Relaxed structures from a DFT study of an ordered monolayer of the carboxylic acid C13H26O2 (R-COOH → RCOO* + H*, R = dodecyl, H* on a surface anion) on bare monoclinic WO3(001)

They can include metastable forms, forms that only their symmetry keeps from distorting, and reference structures, such as a clean host or a free molecule. Many lattices were held, and may come from another functional. Learned potentials proposed many of the starting structures, and made any amorphous part.

A slab (26 C, 52 H, 52 O and 16 W atoms), relaxed in rev-vdW-DF2 with the first 32 atoms held:
146
Lattice="5.1873 5.2081 0 -5.2289 5.2081 0 0 0 54" pbc="T T F"
O -1.098 1.441 1.007
O -0.805 6.32 1
O -2.29 4.812 2.746
O 2.88 4.854 2.699
W -1.08 6.256 2.661
W 4.048 6.331 2.661
O -4.856 5.127 2.781
O -2.564 7.489 2.782
O 0.109 2.528 3.24
O 0.368 5.108 3.168
O 2.628 7.508 3.171
O 0.051 7.768 3.194
W 1.564 3.659 3.407
W -3.744 3.763 3.408
O 4.067 5.947 4.964
O -1.424 6.228 4.975
O 1.916 3.687 5.095
O -3.694 4.072 5.104
W -1.072 1.102 6.664
O 0.459 2.131 6.727
O -2.209 2.538 6.728
O 0.05 4.708 6.725
W -1.014 6.202 6.665
O 0.395 7.387 6.666
O 2.626 5.152 7.223
O -2.19 7.699 7.233
O -0.018 9.959 7.222
W 1.601 3.622 7.293
W -3.709 3.694 7.293
O -2.533 5.107 7.284
O -0.984 1.367 8.868
O -0.675 6.237 8.857
O 1.203 3.577 9.013
O 1.505 8.453 9
O -2.034 4.6 10.632
O 3.13 4.646 10.551
O -4.629 5.124 10.642
W -1.027 6.175 10.593
W 4.225 6.152 10.591
O -2.556 7.249 10.647
O 0.558 5.151 11.104
O 2.675 7.226 11.121
O 0.02 7.739 11.129
O 0.087 2.487 11.205
W 1.588 3.59 11.162
W 1.594 8.75 11.168
O 4.233 5.775 12.766
O -1.301 6.065 12.777
O 2.006 3.587 12.88
O -3.531 3.9 12.898
W -0.893 0.919 14.497
O 0.684 1.933 14.544
W -0.917 6.088 14.5
O 0.609 7.184 14.456
O -1.967 2.445 14.557
O 0.141 4.533 14.611
O 2.732 5.081 15.024
O -1.957 7.637 14.973
O 0.092 9.769 15.039
W 1.726 3.505 15.068
O -2.439 5.027 15.103
W 1.654 8.712 15.078
O -0.812 1.275 16.709
O -0.546 6.17 16.684
O 1.448 3.389 16.807
O 1.667 8.29 16.787
H 3.958 4.11 17.614
C -0.227 0.764 17.691
H 1.04 2.216 17.703
H -1.214 3.979 17.796
C -0.143 5.797 17.801
H 1.138 7.227 17.802
O 0.792 1.377 18.258
C 4.523 4.703 18.349
O 0.791 6.485 18.432
C -0.695 4.615 18.531
H 0.186 9.347 18.664
H 0.151 4.052 18.956
H -2.463 5.649 19.274
H 2.816 5.684 19.267
H 2.515 3.184 19.36
H -2.783 3.173 19.47
C 3.634 5.012 19.572
C -1.662 5 19.665
C 3.036 3.735 20.164
C -2.273 3.737 20.272
H 4.228 5.547 20.335
H -1.12 5.577 20.438
H -1.382 8.277 20.517
H -1.464 3.075 20.64
H 0.846 2.248 20.992
H 1.289 4.732 20.962
H -4.043 4.711 21.052
H 0.751 7.43 21.096
C 2.057 4.012 21.305
C -3.261 4.009 21.404
C 1.375 2.748 21.828
C 1.27 7.941 21.93
H 2.589 4.516 22.137
H -2.741 4.529 22.234
H -3.085 7.235 22.167
H 2.054 7.237 22.269
H -0.852 1.277 22.631
H -0.367 3.75 22.641
H -0.932 6.437 22.734
H -0.484 8.916 22.745
C 0.393 3.014 22.969
C 0.286 8.191 23.072
C -0.305 1.75 23.471
C -0.392 6.918 23.575
H 0.457 1.011 23.786
H 0.931 3.494 23.81
H 0.379 6.19 23.891
H 0.819 8.679 23.913
H -2.038 2.741 24.315
H 2.672 5.474 24.274
H -2.593 5.416 24.364
H -2.136 7.892 24.415
C -1.274 2.001 24.626
C -1.368 7.158 24.728
C 3.223 5.937 25.117
C -2.048 5.879 25.211
H 3.99 5.196 25.417
H -0.728 2.47 25.469
H -1.277 5.143 25.508
H -0.828 7.629 25.574
H 1.038 4.425 25.915
H -4.183 4.311 26.014
H 1.486 6.902 25.977
H 1.419 1.596 26.068
C 2.258 6.168 26.279
C -3.018 6.092 26.373
C 1.578 4.887 26.764
C -3.66 4.793 26.861
H 2.351 4.155 27.064
H 2.803 6.636 27.124
H -2.864 4.088 27.164
H -2.485 6.576 27.215
H -0.172 5.849 27.643
H -0.222 0.478 27.731
C 0.609 5.122 27.922
C -4.637 4.998 28.017
H 0.107 4.19 28.228
H 0.09 9.257 28.333
H 1.135 5.524 28.803
H -4.129 5.433 28.893

A slab (26 C, 52 H, 52 O and 16 W atoms), relaxed in rev-vdW-DF2 with the first 32 atoms held:
146
Lattice="5.1873 5.2081 0 -5.2289 5.2081 0 0 0 54" pbc="T T F"
O -1.098 1.441 1.007
O -0.805 6.32 1
O -2.29 4.812 2.746
O 2.88 4.854 2.699
W -1.08 6.256 2.661
W 4.048 6.331 2.661
O -4.856 5.127 2.781
O -2.564 7.489 2.782
O 0.109 2.528 3.24
O 0.368 5.108 3.168
O 2.628 7.508 3.171
O 0.051 7.768 3.194
W 1.564 3.659 3.407
W -3.744 3.763 3.408
O 4.067 5.947 4.964
O -1.424 6.228 4.975
O 1.916 3.687 5.095
O -3.694 4.072 5.104
W -1.072 1.102 6.664
O 0.459 2.131 6.727
O -2.209 2.538 6.728
O 0.05 4.708 6.725
W -1.014 6.202 6.665
O 0.395 7.387 6.666
O 2.626 5.152 7.223
O -2.19 7.699 7.233
O -0.018 9.959 7.222
W 1.601 3.622 7.293
W -3.709 3.694 7.293
O -2.533 5.107 7.284
O -0.984 1.367 8.868
O -0.675 6.237 8.857
O 1.187 3.583 9.01
O 1.503 8.444 8.998
O 3.111 4.649 10.537
O -2.043 4.601 10.613
O -4.637 5.107 10.636
W 4.227 6.137 10.582
W -1.043 6.179 10.592
O -2.561 7.262 10.617
O 0.532 5.139 11.132
O 2.686 7.219 11.13
O 0.027 7.727 11.146
O 0.091 2.463 11.219
W 1.574 3.59 11.162
W 1.601 8.737 11.169
O 4.216 5.7 12.767
O -1.403 6.106 12.761
O 2.02 3.582 12.875
O -3.492 3.908 12.892
O 0.112 2.449 14.426
O 0.5 5.103 14.497
W 4.25 6.132 14.47
W -1.058 6.236 14.492
O 0.057 7.738 14.459
O 2.693 7.22 14.587
W 1.567 3.638 15.049
O -2.558 7.263 15.014
O -2.049 4.642 15.087
O -4.705 5.078 15.059
W 1.629 8.734 15.092
O 3.092 4.718 15.169
O -0.565 6.372 16.604
O 1.057 3.563 16.727
O 1.512 8.34 16.795
O -0.719 1.53 16.946
H -0.086 2.315 17.011
H -1.027 9.384 17.132
H -1.601 4.228 17.648
H 2.807 4.954 17.843
C -0.391 5.929 17.76
H 1.088 7.088 17.909
C 3.862 4.696 18.043
C -0.529 0.751 18.092
C -1.367 5.004 18.397
H -2.305 5.597 18.466
O 0.637 6.367 18.462
H -1.573 7.976 18.851
O 0.229 1.126 18.966
C -1.253 8.96 19.233
H -2.53 2.851 19.476
H -0.197 8.852 19.532
H -0.17 3.716 19.671
C -1.042 4.389 19.754
H 2.153 4.519 20.137
C -2.273 3.616 20.235
H -3.134 4.314 20.264
C 3.102 4.05 20.459
H -0.782 5.18 20.48
H -2.935 7.273 20.458
H 3.6 4.772 21.132
H 1.368 6.823 21.228
C -2.435 7.943 21.185
H -1.484 7.447 21.458
H -1.356 2.158 21.552
C -2.145 2.933 21.594
C 1.71 7.518 22.02
H 0.874 0.971 22.059
H 0.946 8.32 22.073
H 1.017 3.452 22.2
C 1.905 2.83 22.423
H -1.822 3.672 22.354
H 0.002 5.569 22.95
C -3.78 6.65 22.882
H -2.89 6.007 23.038
H 2.445 3.342 23.244
H 2.476 5.947 23.3
C 1.746 6.779 23.355
H 4.671 4.851 23.721
C 0.376 6.231 23.756
H -0.345 7.07 23.821
H -0.263 2.12 24.024
H 2.116 7.461 24.145
C 0.604 1.443 24.154
C -5.123 5.257 24.544
H -1.378 4.276 24.612
H -4.257 4.572 24.637
H 1.199 1.865 24.988
H 1.089 4.619 25.015
C 0.37 5.459 25.076
H 3.354 3.445 25.43
C -1.014 4.918 25.439
H -1.728 5.762 25.507
C 4.491 5.241 25.845
H 3.628 5.929 25.753
H 0.733 6.117 25.891
C -1.239 9.06 26.242
H -2.816 2.98 26.25
H -0.378 8.368 26.328
H -0.069 0.439 26.663
H -0.35 3.263 26.667
C -1.048 4.118 26.741
C -2.446 3.601 27.088
H -3.141 4.459 27.16
H -3.189 7.244 27.169
H 2.341 4.534 27.462
C 3.2 3.844 27.552
H -0.673 4.747 27.572
C -2.525 7.661 27.946
H -1.683 6.96 28.072
H -1.821 1.916 28.324
C -2.49 2.79 28.382
H 3.837 4.253 28.359
H 1.681 7.629 28.595
H 2.137 2.474 28.89
H -2.168 3.4 29.242

A slab (26 C, 52 H, 52 O and 16 W atoms), relaxed in rev-vdW-DF2 with the first 32 atoms held:
146
Lattice="5.1873 5.2081 0 -5.2289 5.2081 0 0 0 54" pbc="T T F"
O -1.098 1.441 1.007
O -0.805 6.32 1
O -2.29 4.812 2.746
O 2.88 4.854 2.699
W -1.08 6.256 2.661
W 4.048 6.331 2.661
O -4.856 5.127 2.781
O -2.564 7.489 2.782
O 0.109 2.528 3.24
O 0.368 5.108 3.168
O 2.628 7.508 3.171
O 0.051 7.768 3.194
W 1.564 3.659 3.407
W -3.744 3.763 3.408
O 4.067 5.947 4.964
O -1.424 6.228 4.975
O 1.916 3.687 5.095
O -3.694 4.072 5.104
W -1.072 1.102 6.664
O 0.459 2.131 6.727
O -2.209 2.538 6.728
O 0.05 4.708 6.725
W -1.014 6.202 6.665
O 0.395 7.387 6.666
O 2.626 5.152 7.223
O -2.19 7.699 7.233
O -0.018 9.959 7.222
W 1.601 3.622 7.293
W -3.709 3.694 7.293
O -2.533 5.107 7.284
O -0.984 1.367 8.868
O -0.675 6.237 8.857
O 1.207 3.568 9.013
O 1.5 8.448 8.999
O 3.129 4.646 10.55
O -2.036 4.595 10.608
O -4.63 5.119 10.639
W 4.226 6.149 10.589
W -1.015 6.153 10.594
O -2.543 7.248 10.672
O 0.562 5.142 11.089
O 2.683 7.227 11.127
O 0.029 7.729 11.149
O 0.095 2.477 11.213
W 1.599 3.575 11.169
W 1.591 8.746 11.169
O 4.221 5.75 12.772
O -1.301 6.018 12.769
O 1.992 3.612 12.892
O -3.508 3.924 12.894
O 0.105 2.479 14.44
W -1.016 6.19 14.502
W 4.184 6.184 14.483
O 2.638 7.221 14.526
O 0.037 7.732 14.47
O 0.531 5.094 14.68
O -2.569 7.195 14.929
W 1.609 3.564 15.085
O -2.039 4.609 15.091
O 3.131 4.654 15.123
O -4.703 5.105 15.067
W 1.585 8.787 15.084
O -0.979 1.459 16.679
O -0.706 6.442 16.67
O 1.277 3.419 16.812
O 1.492 8.345 16.786
H -1.093 9.287 17.384
H -1.271 4.058 17.561
C -0.476 0.85 17.654
H 0.923 2.142 17.717
C -0.347 5.917 17.746
H 1.09 7.153 17.807
O 0.616 1.305 18.234
C 4.066 4.828 18.198
H 2.985 5.061 18.251
C -1.144 4.814 18.357
O 0.71 6.387 18.381
H -2.162 5.232 18.493
H -1.922 7.709 19.186
H -1.95 2.473 19.32
H 0.316 8.97 19.378
H 0.311 3.66 19.475
C -0.672 9.444 19.516
C -0.652 4.171 19.649
C -1.701 8.421 20.006
C -1.704 3.175 20.141
H 2.573 3.744 20.192
H -2.645 3.724 20.343
H 4.689 5.026 20.275
H -0.466 4.937 20.421
H -2.784 6.091 20.871
H 2.412 6.029 20.982
H -0.413 7.034 21.059
H -0.416 1.772 21.171
C -1.319 7.637 21.259
C -1.321 2.373 21.381
C -2.468 6.736 21.716
C 2.72 6.673 21.83
H 1.882 2.162 21.947
H 1.837 7.302 22.058
H -1.049 8.335 22.074
H -1.047 3.059 22.205
H -3.72 4.424 22.506
H 1.48 4.354 22.615
H -1.304 5.193 22.697
H 3.889 5.136 22.812
C -2.157 5.859 22.927
C 3.032 5.798 23.042
C -3.362 5.025 23.366
C 1.83 4.96 23.476
H -4.197 5.706 23.624
H 0.99 5.637 23.726
H -1.825 6.495 23.771
H 3.36 6.435 23.885
H 0.472 7.944 24.127
H 0.48 2.672 24.229
H -2.278 3.39 24.284
H 2.914 3.332 24.406
C -3.088 4.096 24.548
C 2.1 4.036 24.663
C 0.859 8.525 24.987
C 0.86 3.253 25.093
H 0.057 9.24 25.252
H 0.053 3.965 25.354
H -2.705 4.687 25.403
H 2.474 4.631 25.519
H -0.567 1.001 25.841
H -0.573 6.279 25.765
H 1.876 6.841 25.892
H -3.349 6.781 26.002
C 1.101 7.582 26.165
C 1.096 2.307 26.27
C -0.164 6.853 26.618
C -0.168 1.566 26.705
H -0.937 7.599 26.881
H -0.948 2.304 26.97
H 1.518 8.154 27.017
H 1.499 2.879 27.129
H -4.394 5.075 27.635
H 0.841 5.163 27.564
C 0.071 5.916 27.802
C 0.062 0.615 27.878
H 4.329 5.278 28.147
H -0.848 5.377 28.084
H 0.417 6.475 28.686
H 0.4 1.163 28.772

A slab (13 C, 26 H, 50 O and 16 W atoms), relaxed in rev-vdW-DF2 with the first 32 atoms held:
105
Lattice="5.1873 5.2081 0 -5.2289 5.2081 0 0 0 54" pbc="T T F"
O -1.098 1.441 1.007
O -0.805 6.32 1
O -2.29 4.812 2.746
O 2.88 4.854 2.699
W -1.08 6.256 2.661
W 4.048 6.331 2.661
O -4.856 5.127 2.781
O -2.564 7.489 2.782
O 0.109 2.528 3.24
O 0.368 5.108 3.168
O 2.628 7.508 3.171
O 0.051 7.768 3.194
W 1.564 3.659 3.407
W -3.744 3.763 3.408
O 4.067 5.947 4.964
O -1.424 6.228 4.975
O 1.916 3.687 5.095
O -3.694 4.072 5.104
W -1.072 1.102 6.664
O 0.459 2.131 6.727
O -2.209 2.538 6.728
O 0.05 4.708 6.725
W -1.014 6.202 6.665
O 0.395 7.387 6.666
O 2.626 5.152 7.223
O -2.19 7.699 7.233
O -0.018 9.959 7.222
W 1.601 3.622 7.293
W -3.709 3.694 7.293
O -2.533 5.107 7.284
O -0.984 1.367 8.868
O -0.675 6.237 8.857
O 1.202 3.579 9.013
O 1.513 8.441 8.999
O -2.031 4.602 10.622
O 3.119 4.651 10.56
O -4.624 5.106 10.613
W 4.242 6.136 10.577
W -1.024 6.176 10.596
O -2.546 7.26 10.651
O 0.543 5.139 11.131
O 2.698 7.223 11.146
O 0.039 7.73 11.143
O 0.096 2.461 11.218
W 1.587 3.584 11.192
W 1.615 8.738 11.167
O 4.271 5.681 12.743
O -1.36 6.098 12.788
O 1.994 3.578 12.907
O -3.505 3.929 12.891
W 4.223 6.099 14.441
W -1.022 6.216 14.519
O 2.712 7.218 14.545
O 0.084 7.727 14.468
O 0.106 2.407 14.628
O 0.506 5.067 14.589
O -2.053 4.643 15.071
O -4.721 5.076 15.122
O -2.518 7.267 15.058
W 1.625 8.753 15.082
W 1.58 3.602 15.186
O 3.121 4.736 15.223
O -0.585 6.352 16.642
O 1.578 8.328 16.778
O 1.193 3.61 16.869
H -3.255 5.687 17.452
C -0.507 6.179 17.873
H 0.964 7.381 17.921
H -0.375 10.014 18.203
H -1.387 4.308 18.25
C -2.924 5.82 18.495
C -1.467 5.34 18.641
O 0.433 6.791 18.565
H -2.996 6.9 18.713
H 2.541 4.027 19.072
C 5.106 5.153 19.226
H -0.386 1.009 19.278
H -3.533 3.952 19.381
C -3.806 5.021 19.452
H -1.167 5.332 19.697
H 0.303 3.204 19.967
C 2.815 4.354 20.094
H 2.441 5.392 20.184
H -0.546 8.491 20.208
C -0.898 9.538 20.256
H -3.567 5.316 20.493
H -1.946 2.423 20.803
C 0.587 3.505 20.995
H -2.764 7.631 21.012
C 2.107 3.466 21.121
H 0.253 4.553 21.113
H 4.593 4.686 21.271
H 0.939 6.855 21.588
C -1.677 2.707 21.84
H 0.173 1.582 21.9
C -0.158 2.633 22.004
H -2.006 3.758 21.96
H 2.4 3.778 22.142
C 1.22 7.124 22.62
H 3.062 5.983 22.694
C 2.734 7.031 22.816
H 0.86 8.15 22.8
H 0.117 2.94 23.031
H 0.678 6.453 23.305
H 2.996 7.314 23.851

A slab (13 C, 26 H, 50 O and 16 W atoms), relaxed in rev-vdW-DF2 with the first 32 atoms held:
105
Lattice="5.1873 5.2081 0 -5.2289 5.2081 0 0 0 54" pbc="T T F"
O -1.098 1.441 1.007
O -0.805 6.32 1
O -2.29 4.812 2.746
O 2.88 4.854 2.699
W -1.08 6.256 2.661
W 4.048 6.331 2.661
O -4.856 5.127 2.781
O -2.564 7.489 2.782
O 0.109 2.528 3.24
O 0.368 5.108 3.168
O 2.628 7.508 3.171
O 0.051 7.768 3.194
W 1.564 3.659 3.407
W -3.744 3.763 3.408
O 4.067 5.947 4.964
O -1.424 6.228 4.975
O 1.916 3.687 5.095
O -3.694 4.072 5.104
W -1.072 1.102 6.664
O 0.459 2.131 6.727
O -2.209 2.538 6.728
O 0.05 4.708 6.725
W -1.014 6.202 6.665
O 0.395 7.387 6.666
O 2.626 5.152 7.223
O -2.19 7.699 7.233
O -0.018 9.959 7.222
W 1.601 3.622 7.293
W -3.709 3.694 7.293
O -2.533 5.107 7.284
O -0.984 1.367 8.868
O -0.675 6.237 8.857
O 1.191 3.576 9.012
O 1.514 8.456 9
O 3.107 4.644 10.532
O -4.638 5.113 10.644
W 4.213 6.134 10.576
W -1.021 6.195 10.597
O -2.557 7.255 10.633
O -2.034 4.612 10.655
O 0.543 5.138 11.132
O 2.685 7.225 11.13
O 0.032 7.737 11.129
O 0.086 2.461 11.226
W 1.571 3.576 11.174
W 1.613 8.758 11.187
O 4.191 5.678 12.733
O -1.335 6.138 12.798
O 2.018 3.561 12.887
O -3.518 3.899 12.915
W 4.275 6.033 14.444
O 0.162 4.565 14.495
W -0.922 6.118 14.517
O 0.564 7.245 14.508
O 0.594 1.923 14.578
O -1.98 2.362 14.688
W 1.655 3.496 15.093
O 2.758 5.05 15.115
O -2.043 7.606 15.056
O 0.101 9.819 15.133
W -3.498 3.494 15.179
O -2.387 5.003 15.152
O -0.434 6.065 16.66
O 1.243 3.437 16.794
O 1.679 8.328 16.861
H -1.336 8.587 17.487
H 0.344 4.246 17.85
C -0.689 5.866 17.866
H 2.997 5.682 18.272
H -2.576 6.639 18.351
O -0.208 4.814 18.495
C -1.167 8.273 18.53
C -1.529 6.789 18.685
H -0.092 8.421 18.731
H 2.289 7.991 19.175
C 3.34 5.413 19.292
H 2.16 3.612 19.393
H 4.403 5.721 19.354
C 3.222 3.903 19.49
H -1.475 6.474 19.738
H -3.75 5.003 20.051
C 2.581 7.695 20.2
H -1.562 2.83 20.327
H 1.462 5.849 20.255
C 2.516 6.177 20.329
H 3.505 3.651 20.531
H 0.704 2.052 20.881
C -3.456 4.721 21.081
H 0.639 8.059 21.087
H -2.408 5.055 21.204
C 1.684 8.409 21.212
H 2.849 5.88 21.343
H -0.077 4.353 21.662
C 0.974 1.779 21.921
H 5.029 5.142 21.964
H 2.024 2.105 22.055
C -4.336 5.469 22.081
H 1.976 8.119 22.24
C 0.179 4.07 22.697
H -0.967 2.23 22.752
C 0.08 2.556 22.888
H 1.204 4.427 22.889
H -4.042 5.19 23.11
H -0.499 4.612 23.374
H 0.35 2.292 23.926

A slab (13 C, 26 H, 50 O and 16 W atoms), relaxed in rev-vdW-DF2 with the first 32 atoms held:
105
Lattice="5.1873 5.2081 0 -5.2289 5.2081 0 0 0 54" pbc="T T F"
O -1.098 1.441 1.007
O -0.805 6.32 1
O -2.29 4.812 2.746
O 2.88 4.854 2.699
W -1.08 6.256 2.661
W 4.048 6.331 2.661
O -4.856 5.127 2.781
O -2.564 7.489 2.782
O 0.109 2.528 3.24
O 0.368 5.108 3.168
O 2.628 7.508 3.171
O 0.051 7.768 3.194
W 1.564 3.659 3.407
W -3.744 3.763 3.408
O 4.067 5.947 4.964
O -1.424 6.228 4.975
O 1.916 3.687 5.095
O -3.694 4.072 5.104
W -1.072 1.102 6.664
O 0.459 2.131 6.727
O -2.209 2.538 6.728
O 0.05 4.708 6.725
W -1.014 6.202 6.665
O 0.395 7.387 6.666
O 2.626 5.152 7.223
O -2.19 7.699 7.233
O -0.018 9.959 7.222
W 1.601 3.622 7.293
W -3.709 3.694 7.293
O -2.533 5.107 7.284
O -0.984 1.367 8.868
O -0.675 6.237 8.857
O 1.201 3.589 9.012
O 1.502 8.455 9.002
O -2.049 4.61 10.629
O 3.115 4.663 10.574
O -4.638 5.122 10.648
W -1.043 6.183 10.581
W 4.227 6.162 10.594
O -2.559 7.269 10.634
O 0.531 5.154 11.131
O 2.676 7.235 11.132
O 0.017 7.738 11.136
O 0.083 2.487 11.207
W 1.581 3.605 11.188
W 1.586 8.75 11.179
O 4.239 5.77 12.792
O -1.391 6.102 12.751
O 1.986 3.58 12.902
O -3.533 3.906 12.91
O -2.014 2.432 14.526
W -0.981 6.139 14.451
W 4.287 6.086 14.53
O 0.54 7.195 14.542
O 0.626 1.978 14.602
O 0.113 4.617 14.717
O 0.128 9.777 15.042
W -3.487 3.503 15.106
O 2.748 5.054 15.067
O -1.994 7.598 15.114
W 1.651 3.517 15.186
O -2.397 5.039 15.188
O -0.887 1.267 16.69
O 1.715 8.281 16.802
O 1.373 3.44 16.885
H -0.765 8.666 17.526
C 4.039 6.228 17.885
H 2.524 7.415 17.852
H -4.548 5.295 18.381
H -0.005 6.334 18.351
O 3.04 6.82 18.504
C -0.931 9.014 18.56
H 3.21 3.77 18.743
C 4.816 5.254 18.705
H 0.74 4.062 19.239
H -1.436 6.352 19.4
C -0.363 6.622 19.361
H 0.896 8.359 19.5
C -0.184 8.126 19.555
H 4.751 5.556 19.76
H 1.589 1.831 20.137
H -0.632 3.95 20.349
C 0.405 4.33 20.259
C 0.422 5.846 20.42
H 1.471 6.192 20.398
H -0.495 8.4 20.582
H -2.852 4.793 20.98
C 1.273 2.111 21.161
H 2.336 3.997 21.177
H 0.227 1.764 21.267
C 1.296 3.63 21.288
H 0.036 6.114 21.423
H -2.085 2.489 21.778
C -3.149 5.061 22.013
H -4.2 4.726 22.121
H -2.037 6.92 22.082
C -3.086 6.58 22.177
H 0.981 3.92 22.31
C -2.363 2.774 22.807
H -1.225 4.617 22.887
C -2.274 4.288 22.999
H 1.797 7.62 22.979
H -3.405 6.853 23.202
H -1.697 2.233 23.498
H -2.567 4.551 24.032
